Relaxed surfaces of GdCrO3 (Pnma)

Miller indices refer to the conventional cell with roughly a = 5.5 Å, b = 7.6 Å, c = 5.3 Å. A slab's termination, or an adsorbate's site, needn't be the most stable one. Unless it was free, the lattice is the bulk crystal's, which may come from another functional.

A (121) slab (16 Cr, 16 Gd and 48 O atoms), relaxed in r2SCAN:
80
Lattice="7.6622 0 0 -0.3193 10.7875 0 0 0 25.8038" pbc="T T F"
O 3.757 1.761 7.917
O 7.547 3.525 7.932
O -0.242 8.926 7.947
O 3.912 7.154 7.971
O 1.94 5.238 8.377
Gd 1.939 2.824 8.706
Gd 5.661 2.732 8.772
Cr 4.001 0.143 8.91
O 5.973 0.438 8.906
Cr 0.097 5.159 8.898
Cr 3.755 5.535 8.928
Gd 2.007 8.017 8.932
O 1.839 10.304 8.907
Cr -0.122 10.519 8.887
Gd 5.807 7.865 9.012
O 5.759 5.345 9.192
O 0.218 6.925 9.872
O 4.147 9.201 9.932
O 0.645 1.473 9.998
O 3.598 3.774 9.959
O 3.298 6.527 10.45
O 0.434 4.272 10.529
O 3.774 0.984 10.58
O 7.257 9.658 10.551
O 5.918 2.632 11.021
Gd 1.862 0.073 11.43
Gd 5.813 0.126 11.358
O 5.739 7.487 11.508
Cr -0.003 7.988 11.539
Cr 3.833 8.06 11.535
O 1.903 8.564 11.531
Cr 0.166 2.615 11.552
Cr 4.01 2.676 11.559
Gd 6.137 5.226 11.623
Gd 2.179 5.127 11.802
O 2.089 2.652 12.075
O 7.535 0.995 12.642
O 4.258 4.342 12.578
O 0.444 6.397 12.631
O 4.301 9.553 12.732
O 7.349 3.793 13.072
O 4.433 1.567 13.159
O 3.547 6.947 13.176
O 7.394 9.004 13.227
O 1.894 10.696 13.729
Gd 1.81 8.219 14.003
Gd 5.514 8.126 14.185
Cr -0.029 10.674 14.243
Cr 3.815 10.736 14.249
O 2.09 4.78 14.273
Cr 0.162 5.282 14.273
Cr 3.999 5.355 14.27
O 5.917 5.86 14.294
Gd 6.154 2.438 14.448
Gd 2.443 2.486 14.376
O 5.728 10.713 14.782
O 0.529 1.575 15.224
O 4.393 3.687 15.256
O 3.552 9.077 15.272
O 0.694 6.816 15.355
O 3.661 1.088 15.807
O 0.386 9.577 15.847
O 7.504 4.143 15.875
O 3.775 6.423 15.933
O 5.89 7.995 16.612
Gd 5.853 5.491 16.795
O 6.001 2.119 16.899
Cr 0.315 2.416 16.898
Cr 4.117 2.828 16.921
O 2.154 3.046 16.898
Gd 1.99 5.33 16.875
Cr 0.23 7.812 16.871
Cr 3.891 8.191 16.901
Gd 6.003 10.623 17.034
Gd 2.058 10.517 17.1
O 2.046 8.114 17.421
O 0.089 6.194 17.833
O 0.563 0.799 17.89
O 4.243 4.42 17.858
O 4.116 9.821 17.869

A (001) slab (8 Cr, 8 Gd and 24 O atoms), relaxed in r2SCAN:
40
Lattice="5.5298 0 0 0 7.6001 0 0 0 25.4463" pbc="T T F"
O 4.587 0.157 7.887
O 4.592 3.636 7.888
O 2.901 5.699 8.392
Gd 0.161 1.895 8.696
Gd 5.217 5.697 8.736
Cr 2.928 3.835 8.804
Cr 2.923 7.563 8.802
O 2.548 1.9 9.023
O 1.139 4.155 9.809
O 1.133 7.245 9.809
O 3.826 4.13 10.433
O 3.823 7.273 10.432
O 5.311 1.901 10.874
Gd 2.36 5.703 11.289
Cr 5.51 0.009 11.406
Gd 3.022 1.904 11.422
Cr 5.518 3.795 11.406
O 0.117 5.701 11.911
O 1.605 0.408 12.457
O 1.607 3.393 12.461
O 4.37 0.408 12.99
O 4.371 3.393 12.985
O 2.882 5.702 13.536
Cr 2.745 0.009 14.04
Gd 0.257 1.905 14.023
Cr 2.753 3.795 14.04
Gd 5.124 5.704 14.157
O 2.546 1.901 14.573
O 1.061 4.131 15.012
O 1.058 7.274 15.015
O 3.904 4.155 15.637
O 3.897 7.245 15.638
O 5.313 1.9 16.424
Cr 0.163 3.835 16.641
Cr 0.159 7.564 16.644
Gd 2.452 5.697 16.71
Gd 2.926 1.895 16.75
O 0.136 5.7 17.053
O 1.823 0.157 17.56
O 1.827 3.637 17.558

A (201) slab (20 Cr, 20 Gd and 60 O atoms, net moment 0.6 μB), relaxed in r2SCAN with the first 35 atoms held:
100
Lattice="7.6001 0 0 0 11.9626 0 0 0 27.4722" pbc="T T F"
O 4.177 0.211 11.717
O 7.222 0.216 11.714
O 5.7 2.525 11.837
Gd 1.901 8.043 11.799
O 4.177 6.677 11.97
O 7.222 6.677 11.964
Gd 5.701 4.726 12.427
O 5.7 9.957 12.593
Cr 0 10.482 12.685
Cr 3.8 10.478 12.693
O 1.9 11.003 12.784
Gd 1.901 4.272 12.951
O 0.377 2.321 13.408
O 3.422 2.32 13.414
O 1.9 6.472 13.541
Gd 5.701 0.954 13.579
O 0.377 8.786 13.661
O 3.422 8.782 13.664
Cr 3.8 6.848 13.919
Cr 0 6.852 13.911
O 4.177 4.915 14.169
O 7.222 4.919 14.166
Gd 1.901 0.784 14.251
O 5.7 7.228 14.289
O 4.177 11.38 14.421
O 7.222 11.38 14.416
Gd 5.701 9.429 14.879
O 5.7 2.697 15.045
Cr 0 3.223 15.137
Cr 3.8 3.219 15.145
O 1.9 3.744 15.236
Gd 1.901 8.975 15.403
O 0.377 7.024 15.86
O 3.422 7.024 15.865
O 1.9 11.176 15.992
O 5.726 1.056 7.643
O 1.886 1.556 7.862
Cr 0.045 1.021 8.004
Cr 3.771 1.047 7.961
Gd 1.903 6.773 8.284
O 0.324 4.838 8.499
O 3.489 4.84 8.504
O 1.895 9.018 8.486
Gd 5.682 3.669 8.754
O 3.593 11.339 8.864
O 0.206 11.366 8.857
Cr 0.058 9.376 9.09
Cr 3.736 9.381 9.094
O 7.432 7.485 9.247
O 3.963 7.476 9.261
Gd 1.908 3.378 9.353
O 5.699 9.697 9.363
O 4.16 2.109 9.494
O 7.261 2.094 9.481
Gd 5.683 11.911 9.955
O 5.699 5.298 10.164
Cr 3.805 5.764 10.243
Cr 7.594 5.764 10.23
O 1.898 6.206 10.389
Gd 1.913 11.551 10.505
O 0.416 9.592 10.929
O 3.39 9.584 10.939
O 1.902 1.777 11.077
Gd 5.696 8.17 11.107
O 0.35 4.081 11.218
O 3.45 4.081 11.227
Cr 0.006 2.155 11.492
Cr 3.798 2.157 11.498
Gd 5.702 5.684 16.026
O 0.429 1.528 16.102
O 3.365 1.524 16.104
Cr 0.025 11.574 16.414
Cr 3.776 11.572 16.421
O 4.174 9.623 16.591
O 7.223 9.627 16.584
O 4.186 4.174 16.831
O 7.219 4.175 16.823
Gd 1.897 5.524 16.791
O 5.701 11.949 16.818
O 5.697 7.507 17.409
Gd 5.721 2.17 17.458
Cr 0.003 7.935 17.596
Cr 3.793 7.928 17.605
O 1.898 8.416 17.639
Gd 1.899 1.656 18.03
O 0.435 11.594 18.332
O 3.364 11.602 18.341
Gd 5.701 10.28 18.417
O 1.909 3.997 18.471
O 0.17 6.239 18.54
O 3.622 6.223 18.548
Cr 3.852 4.248 18.693
Cr 7.553 4.26 18.69
O 3.982 2.434 18.885
O 7.437 2.42 18.878
Gd 1.904 10.094 19.007
O 5.69 4.646 19.211
O 4.176 8.843 19.307
O 7.218 8.841 19.303
Gd 5.698 6.883 19.515

A (131) slab (20 Cr, 20 Gd and 60 O atoms), relaxed in r2SCAN with the first 42 atoms held:
100
Lattice="7.6622 0 0 3.3522 13.7706 0 0 0 27.0761" pbc="T T F"
O 5.587 10.008 11.35
O 7.9 5.64 11.51
O 8.12 2.82 11.551
Gd 9.15 12.372 11.613
Gd 5.208 12.276 11.677
O 5.901 1.111 11.776
O 3.366 5.028 11.915
O 4.131 7.688 11.98
Cr 3.987 1.005 12.299
Cr 7.819 1.005 12.299
O 7.204 8.083 12.624
O 7.968 10.747 12.687
O 2.075 0.895 12.825
Gd 6.125 3.501 12.927
Gd 2.183 3.405 12.991
O 3.211 12.96 13.048
O 3.433 10.136 13.092
O 5.752 5.766 13.252
Cr 3.834 6.289 13.359
Cr 7.666 6.289 13.359
O 1.915 6.816 13.463
O 4.229 2.448 13.623
Gd 5.479 9.18 13.726
O 7.801 13.398 13.663
Gd 9.199 9.084 13.79
O 5.582 11.69 13.889
O 7.357 1.836 14.028
O 8.122 4.496 14.093
Cr 3.668 11.584 14.412
Cr 7.499 11.584 14.412
O 3.533 4.891 14.737
O 4.296 7.555 14.799
O 9.418 11.474 14.937
Gd 2.454 0.309 15.04
Gd 6.174 0.213 15.103
O 7.424 6.944 15.204
O 7.202 9.768 15.161
O 2.08 2.574 15.365
Cr 3.994 3.097 15.472
Cr 7.825 3.097 15.472
O 5.906 3.624 15.576
O 3.91 13.026 15.736
O 3.403 11.107 7.869
O 3.741 0.867 8.554
O 7.555 2.632 8.9
Gd 9.635 9.92 8.896
Gd 5.525 9.967 8.98
O 5.478 12.23 9.112
Cr 3.535 12.522 9.122
Cr 7.332 12.861 9.192
O 9.308 13.141 9.246
O 3.767 8.759 9.466
Gd 5.676 1.669 9.611
Gd 1.921 1.789 9.553
O 4.077 6 9.612
O 1.968 4.249 9.7
O 6.972 8.295 9.683
O 7.761 10.899 9.723
Cr 7.772 4.049 10.193
Cr 3.842 4.294 10.261
O 0.618 0.17 10.515
O 5.803 4.074 10.524
O 3.211 11.248 10.515
Gd 2.225 6.659 10.814
O 3.6 2.397 10.934
Gd 5.851 6.653 10.867
O 7.119 13.296 11.003
O 9.4 8.949 11.098
Cr 7.501 9.454 11.217
Cr 3.644 9.429 11.306
O 4.127 10.178 15.7
Gd 1.771 6.049 15.954
O 4.39 1.27 16.103
Gd 5.68 5.898 16.136
O 9.583 8.563 16.071
O 7.039 12.402 16.142
Cr 3.881 8.36 16.418
Cr 7.621 8.4 16.684
O 7.524 1.629 16.819
O 8.301 4.319 16.866
O 5.667 8.428 17.023
Gd 9.622 10.945 17.147
O 3.665 6.611 17.216
Gd 5.818 10.789 17.188
O 3.742 3.763 17.293
O 9.363 13.212 17.431
Cr 3.685 13.474 17.533
Cr 4.117 0.136 17.609
O 2.163 0.323 17.641
O 8.027 6.824 17.703
O 7.81 9.967 17.853
Gd 5.889 2.732 18.031
Gd 1.893 2.602 18.103
O 3.916 11.68 18.133
O 5.829 5.068 18.279
Cr 3.785 5.23 18.434
Cr 7.856 5.085 18.545
O 4.261 1.466 18.85
O 2.109 4.927 19.03
O 7.71 3.235 19.2

A (112) slab (20 Cr, 20 Gd and 60 O atoms, net moment 2 μB), relaxed in r2SCAN with the first 36 atoms held:
100
Lattice="9.3989 0 0 -2.8922 10.3974 0 0 0 26.3993" pbc="T T F"
Cr 4.697 4.055 11.227
Cr 3.256 9.26 11.224
O 1.624 10.369 11.157
O 4.882 8.146 11.294
O 6.143 2.729 11.424
O 1.797 0.365 11.56
O 5.972 5.549 11.566
Gd 0.29 8.489 11.588
O 0.665 6.211 11.805
Gd 1.339 2.821 11.866
O 7.11 0.264 12.252
Cr 7.775 2.139 12.364
Cr 6.323 7.331 12.368
O -0.962 4.012 12.48
Gd 4.808 1.449 12.866
O 2.591 8.46 12.923
Gd 2.965 6.179 13.144
O 4.345 3.904 13.176
O 6.677 9.116 13.166
O 0.002 1.543 13.308
O -1.629 6.523 13.438
Cr 1.443 0.209 13.508
Cr 0.003 5.414 13.505
O 1.629 4.3 13.575
O -0.002 9.28 13.704
O 2.719 1.703 13.847
O 5.05 6.916 13.841
Gd 6.435 4.643 13.869
O 6.811 2.365 14.086
Gd 4.592 9.373 14.147
O 0.964 6.815 14.533
Cr 3.07 3.485 14.649
Cr 1.629 8.69 14.645
O 5.184 0.166 14.761
Gd -1.337 8 15.147
O -0.663 4.614 15.204
O 3.857 8.395 7.621
O 8.185 1.289 8.017
Cr 6.496 4.819 8.078
Cr 4.989 9.79 8.057
O 2.663 5.678 8.429
Gd 1.9 9.199 8.437
O 6.546 6.626 8.529
O 4.375 1.072 8.553
Gd 2.922 3.523 8.767
O 6.567 9.322 8.813
O 7.778 3.715 8.861
O 1.623 1.677 8.959
Cr -0.103 2.493 8.987
Cr -1.523 7.943 9.061
O 5.088 4.138 9.183
O -0.079 6.645 9.182
Gd 6.324 1.935 9.326
Gd 4.398 6.799 9.366
O -0.148 9.315 9.365
O 3.857 10.084 9.548
O 0.926 4.078 9.919
Cr 3.023 0.756 9.99
Cr 1.575 5.974 10.003
O 2.294 7.871 10.185
Gd -1.276 5.303 10.603
O 8.766 1.889 10.69
O 3.431 2.569 10.843
O -1.813 7.775 10.928
Gd 6.252 10.017 10.922
O 3.251 5.373 10.996
Gd -0.307 2.373 15.433
O 3.404 5.259 15.49
O 3.255 8.075 15.534
O -1.76 10.396 15.488
Cr 4.697 6.746 15.745
Cr 6.129 1.548 15.782
O 4.524 2.696 15.751
O 7.779 0.43 15.906
O 6.148 5.453 15.981
O 1.821 2.941 16.079
O 5.982 8.234 16.131
Gd 3.187 0.855 16.23
O 0.67 8.958 16.384
Gd 1.365 5.644 16.722
O 7.078 2.931 16.832
Cr 7.767 4.771 16.998
Cr 6.389 10.014 17.003
O -0.954 6.695 17.14
Gd 4.708 4.3 17.43
O 5.574 0.715 17.518
Gd 3.114 8.795 17.598
O 0.092 1.46 17.65
O 4.314 6.697 17.661
O 0.016 4.081 17.767
Cr 1.573 2.899 17.935
Cr -0.06 8.162 17.889
O -1.672 9.089 18.094
O 2.591 4.339 18.198
O 2.688 1.637 18.274
Gd 6.333 7.252 18.261
O 1.559 7.369 18.303
Gd 7.481 1.448 18.445
O 5.042 9.622 18.47
O 6.565 5.037 18.554

A (111) slab (16 Cr, 16 Gd and 48 O atoms), relaxed in r2SCAN with the first 33 atoms held:
80
Lattice="7.6622 0 0 3.6715 8.5096 0 0 0 29.5187" pbc="T T F"
O 4.616 1.763 12.357
Gd 10.116 5.824 12.745
Gd 6.174 5.772 12.848
O 2.23 3.178 12.933
O 7.743 1.433 13.012
O 4.451 7.266 13.263
Cr 4.147 3.346 13.44
Cr 7.978 3.346 13.44
O 7.523 7.929 13.626
O 8.22 5.255 13.872
Gd 2.127 0.918 14.038
O 6.066 3.511 13.95
Gd 5.847 0.866 14.141
O 3.685 4.925 14.527
O 3.85 2.141 14.991
O 9.897 7.245 14.983
Cr 4.154 6.737 15.155
Cr 7.985 6.737 15.155
O 8.44 2.827 15.308
O 6.071 6.23 15.322
O 0.944 0.041 15.776
Gd 6.445 4.102 16.164
Gd 2.503 4.05 16.267
O 6.22 1.456 16.352
O 7.743 8.221 16.431
O 8.442 5.545 16.682
Cr 4.307 1.624 16.858
Cr 8.138 1.624 16.858
O 3.852 6.207 17.045
O 4.548 3.533 17.291
O 2.395 1.789 17.369
Gd 9.789 7.706 17.456
Gd 5.847 7.654 17.559
O 3.909 8.065 8.108
O 5.929 1.61 8.26
Cr 7.868 1.412 8.436
Cr 4.087 1.663 8.547
O 2.177 1.308 8.569
O 7.977 6.383 8.619
O 7.991 3.429 9.128
Gd 5.96 7.563 9.304
Gd 9.84 7.556 9.406
O 3.842 3.167 9.588
O 5.851 5.006 9.567
O 4.334 0.381 9.847
Cr 7.783 5.118 9.851
Cr 4.063 5.023 10.146
O 7.581 1.124 10.289
O 9.752 5.221 10.402
Gd 5.958 2.723 10.553
O 4.177 6.9 10.563
Gd 1.856 2.657 10.665
O 7.325 6.623 11.132
O 2.216 0.453 11.569
O 7.525 3.944 11.622
Cr 7.796 8.443 11.745
Cr 3.993 8.44 11.773
O 4.418 4.552 11.924
O 9.726 7.946 11.907
O 7.638 3.168 17.957
O 0.227 0.344 18.359
O 6.216 5.527 18.424
Cr 8.143 4.966 18.544
Cr 4.308 4.976 18.642
O 4.769 1.162 18.773
O 2.394 4.466 18.802
O 8.626 6.763 19.12
Gd 2.825 2.333 19.549
Gd 6.576 2.416 19.819
O 6.211 8.211 19.832
O 4.066 6.468 20.05
O 4.736 3.812 20.19
Cr 4.239 8.492 20.179
Cr 8.162 8.427 20.33
O 7.83 4.486 20.428
O 0.953 1.768 20.609
O 6.407 0.088 20.739
Gd 6.247 5.992 20.721
Gd 9.653 5.979 20.872
O 7.931 7.028 21.725

A (031) slab (20 Cr, 20 Gd and 60 O atoms, net moment 2.4 μB), relaxed in r2SCAN:
100
Lattice="5.5298 0 0 0 17.6337 0 0 0 26.81" pbc="T T F"
Cr 0.101 17.412 7.981
O 2.563 2.711 8.435
Gd 0.418 3.396 8.453
O 0.19 11.577 8.455
Gd 2.367 12.036 8.539
O 1.736 16.837 8.489
O 1.054 7.935 8.579
O 4.077 7.556 8.727
O 4.27 16.466 8.709
O 1.556 5.258 8.916
Cr 5.509 6.533 8.941
O 1.167 14.176 9.009
Cr 2.763 15.234 9.008
O 5.357 1.267 9.072
O 2.95 10.109 9.228
O 4.484 4.821 9.26
O 3.798 13.648 9.269
Gd 5.201 9.564 9.369
Gd 3.046 0.845 9.502
Cr 2.8 4.081 9.873
Cr 5.488 12.871 9.907
Gd 2.485 7.41 10.245
Gd 0.305 16.01 10.627
O 1.087 3.207 10.706
O 1.651 12.063 10.744
O 0.209 6.755 10.791
O 2.603 15.585 10.849
O 3.871 2.712 10.959
O 4.408 11.594 11.011
Cr 5.514 1.607 11.127
Cr 2.785 10.431 11.124
O 1.623 0.502 11.245
O 1.107 9.362 11.213
O 2.919 5.329 11.412
O 4.402 0.02 11.471
O 3.895 8.848 11.455
O 5.364 14.088 11.525
Gd 5.17 4.809 11.695
Gd 3.117 13.518 11.791
Cr 0.011 8.078 12.226
Cr 2.762 16.886 12.306
Gd 2.418 2.561 12.76
Gd 0.334 11.337 12.798
O 0.148 1.966 13.033
O 1.624 7.284 13.081
O 2.607 10.828 13.063
O 1.103 16.092 13.072
Cr 2.746 5.702 13.328
O 4.405 6.775 13.258
O 3.894 15.636 13.342
O 1.124 4.515 13.471
Cr 5.521 14.452 13.483
O 1.645 13.376 13.553
O 3.863 4.062 13.738
O 5.373 9.325 13.743
O 4.396 12.87 13.731
O 2.912 0.554 13.779
Gd 3.099 8.818 14.009
Gd 5.183 17.594 14.05
Cr 5.517 3.268 14.505
Cr 2.785 12.073 14.58
Gd 0.351 6.637 15.021
Gd 2.404 15.348 15.117
O 1.632 2.501 15.343
O 2.598 6.064 15.289
O 1.136 11.304 15.352
O 0.154 14.825 15.4
O 4.383 2.015 15.567
O 3.877 10.789 15.592
Cr 2.742 0.913 15.684
Cr 0.03 9.721 15.681
O 1.65 8.558 15.8
O 1.102 17.439 15.853
O 5.365 4.569 15.961
O 2.973 13.398 16.015
O 4.42 8.092 16.066
O 3.849 16.948 16.106
Gd 3.068 4.144 16.187
Gd 5.25 12.746 16.55
Cr 2.734 7.284 16.906
Cr 0.026 16.072 16.942
Gd 0.283 1.678 17.306
Gd 2.434 10.59 17.436
O 1.038 6.51 17.545
O 0.186 10.04 17.58
O 1.715 15.335 17.552
O 2.593 1.254 17.746
Cr 0.007 4.922 17.799
O 3.942 5.982 17.805
Cr 2.737 13.619 17.864
O 4.315 14.892 17.898
O 1.514 3.687 18.097
O 1.306 12.599 18.08
O 3.817 12.222 18.216
O 4.502 3.32 18.316
Gd 5.131 8.116 18.278
O 2.957 8.582 18.355
Gd 3.186 16.757 18.359
O 5.327 17.446 18.374
Cr 2.872 2.743 18.833

A (102) slab (20 Cr, 20 Gd and 60 O atoms), relaxed in r2SCAN:
100
Lattice="7.6001 0 0 0 12.2656 0 0 0 27.4834" pbc="T T F"
O 5.871 2.059 7.983
Cr 7.565 2.394 7.982
Gd 5.679 8.96 8.067
O 4.099 10.591 8.454
O 7.126 10.631 8.467
O 5.704 5.686 8.637
O 0.317 3.987 8.664
O 3.587 4.046 8.885
Gd 5.508 0.011 8.955
Cr 3.776 5.912 9.092
Cr 7.592 5.943 9.066
O 7.173 7.863 9.24
O 0.513 1.274 9.302
O 1.88 6.161 9.345
O 4.223 7.877 9.267
Gd 1.96 11.693 9.261
O 3.456 1.109 9.48
O 1.888 9.518 9.759
Gd 5.57 3.732 9.851
Cr 0.042 9.586 10.144
Gd 2.073 3.177 10.178
Cr 3.729 9.534 10.181
O 5.687 9.691 10.592
O 7.228 5.635 10.881
O 4.148 5.688 10.945
O 5.715 0.607 11.037
Gd 5.706 7.356 11.146
O 0.413 11.323 11.083
O 3.434 11.266 11.161
Cr 3.772 0.945 11.397
Cr 0.037 0.994 11.366
O 7.179 2.898 11.52
Gd 1.894 6.831 11.491
O 4.169 2.907 11.56
O 1.903 1.367 11.751
O 3.429 8.54 11.847
O 0.351 8.554 11.814
O 1.909 4.527 12.015
Cr 7.598 4.568 12.503
Gd 5.682 11.034 12.505
Cr 3.805 4.592 12.559
Gd 1.888 10.359 12.634
O 5.702 4.68 13.073
O 7.245 0.645 13.26
O 4.173 0.651 13.328
O 5.693 7.898 13.356
Gd 5.713 2.38 13.471
O 0.362 6.281 13.484
O 3.441 6.276 13.538
Cr 7.595 8.229 13.728
Cr 3.795 8.225 13.755
O 7.241 10.179 13.945
Gd 1.913 1.81 14.012
O 4.162 10.174 14
O 1.893 8.557 14.128
O 0.373 3.538 14.156
O 3.446 3.544 14.224
O 1.902 11.775 14.41
Gd 5.688 6.096 14.849
Cr 0.005 11.863 14.925
Gd 1.882 5.421 14.978
Cr 3.798 11.887 14.98
O 5.709 11.927 15.469
O 7.229 7.915 15.637
O 5.703 2.822 15.732
O 4.151 7.901 15.669
O 0.368 1.282 15.923
O 3.379 1.291 15.963
Gd 5.695 9.624 15.991
Cr 3.837 3.195 16.117
Cr 7.573 3.244 16.086
O 7.234 5.188 16.322
Gd 1.906 9.098 16.337
O 1.915 3.582 16.446
O 4.213 5.132 16.401
O 0.348 10.767 16.539
O 3.427 10.82 16.603
O 1.887 6.763 16.892
Gd 5.874 1.013 17.305
Cr 3.842 6.868 17.339
Cr 7.529 6.921 17.302
Gd 1.771 0.456 17.632
O 5.688 6.936 17.725
O 7.256 3.081 18.003
O 5.68 10.293 18.138
O 4.313 2.914 18.181
Gd 5.76 4.761 18.222
O 0.423 8.577 18.217
O 3.373 8.591 18.243
Cr 3.792 10.512 18.418
Cr 7.576 10.543 18.391
Gd 1.708 4.177 18.528
O 7.387 0.143 18.599
O 4.117 0.202 18.82
O 1.904 10.769 18.847
O 3.325 5.824 19.017
O 0.299 5.864 19.03
Gd 1.879 7.494 19.416
Cr 3.764 1.795 19.501
O 2.071 2.13 19.5

A (130) slab (20 Cr, 20 Gd and 60 O atoms, net moment 2 μB), relaxed in r2SCAN with the first 39 atoms held:
100
Lattice="5.3039 0 0 0 18.2473 0 0 0 27.6585" pbc="T T F"
O 1.053 16.42 11.662
Cr 0 8.476 11.788
Cr 2.652 17.591 11.784
O 4.249 0.52 11.907
O 1.055 10.129 12.13
Gd 5.224 4.86 12.222
O 4.796 14.148 12.296
O 2.144 5.31 12.427
Gd 2.572 14.597 12.503
O 3.705 9.333 12.596
O 1.599 0.686 12.814
Cr 0 1.858 12.936
Cr 2.652 10.99 12.94
O 3.707 3.033 13.059
O 1.597 12.642 13.281
Gd 2.732 7.373 13.374
O 3.16 16.661 13.448
O 0.508 7.823 13.579
O 4.251 11.847 13.747
Gd 0.08 17.11 13.655
O 1.053 3.2 13.966
Cr 2.652 4.371 14.087
Cr 0 13.503 14.091
O 4.249 5.547 14.211
O 1.055 15.156 14.433
Gd 5.224 9.887 14.526
O 4.796 0.928 14.6
O 2.144 10.337 14.73
Gd 2.572 1.377 14.807
O 3.705 14.36 14.899
O 1.599 5.714 15.117
Cr 0 6.885 15.239
Cr 2.652 16.017 15.243
O 3.707 8.06 15.362
O 1.597 17.67 15.585
Gd 2.732 12.401 15.677
O 3.16 3.441 15.751
O 0.508 12.851 15.882
Gd 0.08 3.89 15.958
O 4.889 4.619 7.832
Gd 2.745 4.546 8.113
O 3.516 17.614 8.099
Cr 2.76 0.969 8.497
O 1.696 2.656 8.686
O 2.904 6.67 8.802
Gd 2.753 15.616 8.852
O 0.626 16.101 9.011
O 4.237 1.854 9.132
Gd 5.118 6.873 9.219
Cr 0.042 3.485 9.396
O 1.414 11.255 9.404
Cr 2.68 12.688 9.535
O 4.223 13.849 9.573
O 4.764 8.944 9.933
Gd 5.16 18.003 9.895
O 1.028 5.097 9.96
O 2.072 0.363 10.125
O 3.679 4.35 10.239
Gd 2.565 9.572 10.275
O 1.612 13.966 10.488
Cr 0.015 15.081 10.58
Cr 2.581 6 10.665
O 3.703 16.295 10.744
O 1.579 7.609 11.03
Gd 2.699 2.389 11.119
O 3.323 11.544 11.155
Gd 0.169 12.085 11.2
O 0.477 2.804 11.26
O 4.249 6.787 11.411
O 4.234 16.895 16.017
Cr 5.303 0.272 16.343
O 1.053 8.203 16.261
Cr 2.658 9.443 16.462
O 4.221 10.617 16.574
O 1.084 1.909 16.722
Gd 5.189 14.927 16.821
O 4.728 5.918 16.934
O 2.125 15.468 17.039
Gd 2.506 6.494 17.144
O 3.775 1.144 17.164
O 1.432 10.655 17.496
Cr 0.067 12.037 17.508
Cr 2.706 2.746 17.639
O 3.732 13.225 17.622
O 1.603 4.428 17.862
O 3.252 8.446 18.021
Gd 2.708 17.571 18.032
Gd 0.097 8.837 18.146
O 0.461 17.77 18.107
O 4.374 3.6 18.393
O 1.002 13.413 18.42
Cr 0.119 5.262 18.557
Cr 2.532 14.456 18.568
O 4.129 15.725 18.81
O 0.89 6.9 18.913
Gd 0.057 1.636 19.073
O 2.211 1.665 19.163
Cr 0.077 16.704 19.592
O 1.671 15.978 19.669
O 4.806 18.085 20.427

A (021) slab (16 Cr, 16 Gd and 48 O atoms), relaxed in r2SCAN:
80
Lattice="5.5298 0 0 0 13.0495 0 0 0 28.6889" pbc="T T F"
O 2.778 11.6 7.779
O 1.592 8.095 8.478
O 4.201 7.822 8.609
Gd 2.991 9.647 8.889
Cr 2.757 6.681 9.035
Cr 2.684 12.771 9.036
Gd 2.377 3.483 9.12
O 0.213 2.857 9.194
O 1.193 5.451 9.254
O 3.83 5.093 9.645
O 1.138 12.49 10.041
O 2.94 1.537 10.103
Gd 0.207 7.639 10.165
O 3.99 12.122 10.226
Cr 5.503 4.429 10.377
Gd 5.234 1.205 10.555
Cr 0.005 11.005 10.65
O 2.577 7.258 10.826
O 1.61 9.904 10.757
O 4.391 9.469 10.965
O 1.68 3.74 11.35
O 4.426 3.294 11.681
O 5.384 5.909 11.718
Cr 2.781 2.237 12.016
Gd 3.125 5.465 12.045
Cr 2.748 8.807 11.976
Gd 2.465 12.125 12.076
O 1.126 1.192 12.37
O 0.163 11.6 12.416
O 3.897 0.754 12.686
O 1.165 8.168 12.989
O 3.911 7.731 13.22
O 2.938 10.294 13.292
Gd 0.349 3.442 13.486
Cr 0.03 6.636 13.523
Cr 0.003 0.123 13.614
Gd 5.201 9.765 13.688
O 2.624 2.951 13.846
O 1.648 5.529 13.847
O 4.433 5.117 14.183
O 1.664 12.53 14.504
O 5.389 1.647 14.842
O 4.408 12.116 14.844
Gd 2.436 7.883 15.002
Cr 2.778 4.475 15.075
Gd 3.113 1.157 15.202
Cr 2.785 11.011 15.168
O 0.174 7.351 15.399
O 1.142 9.913 15.471
O 3.925 9.48 15.702
O 1.138 3.844 16.003
O 3.896 3.404 16.318
O 2.931 6.047 16.273
Gd 5.231 5.522 16.616
Gd 0.358 12.185 16.647
Cr 0.024 2.36 16.671
Cr 5.505 8.839 16.713
O 1.665 1.302 17.009
O 2.617 11.74 16.973
O 4.447 0.86 17.339
O 1.62 8.177 17.727
O 4.369 7.743 17.936
O 5.341 10.387 17.862
Cr 2.765 6.642 18.039
Gd 2.467 3.395 18.128
Cr 2.746 0.169 18.316
O 1.226 5.52 18.461
Gd 2.97 10.008 18.517
O 0.173 3.062 18.588
O 3.9 5.157 18.645
O 1.066 12.56 19.043
O 3.962 12.196 19.437
O 2.977 1.745 19.493
Gd 5.137 1.118 19.572
Cr 5.446 4.877 19.645
Cr 5.527 10.968 19.653
Gd 0.223 8.011 19.803
O 1.442 9.828 20.08
O 4.353 9.558 20.208
O 0.016 6.05 20.902
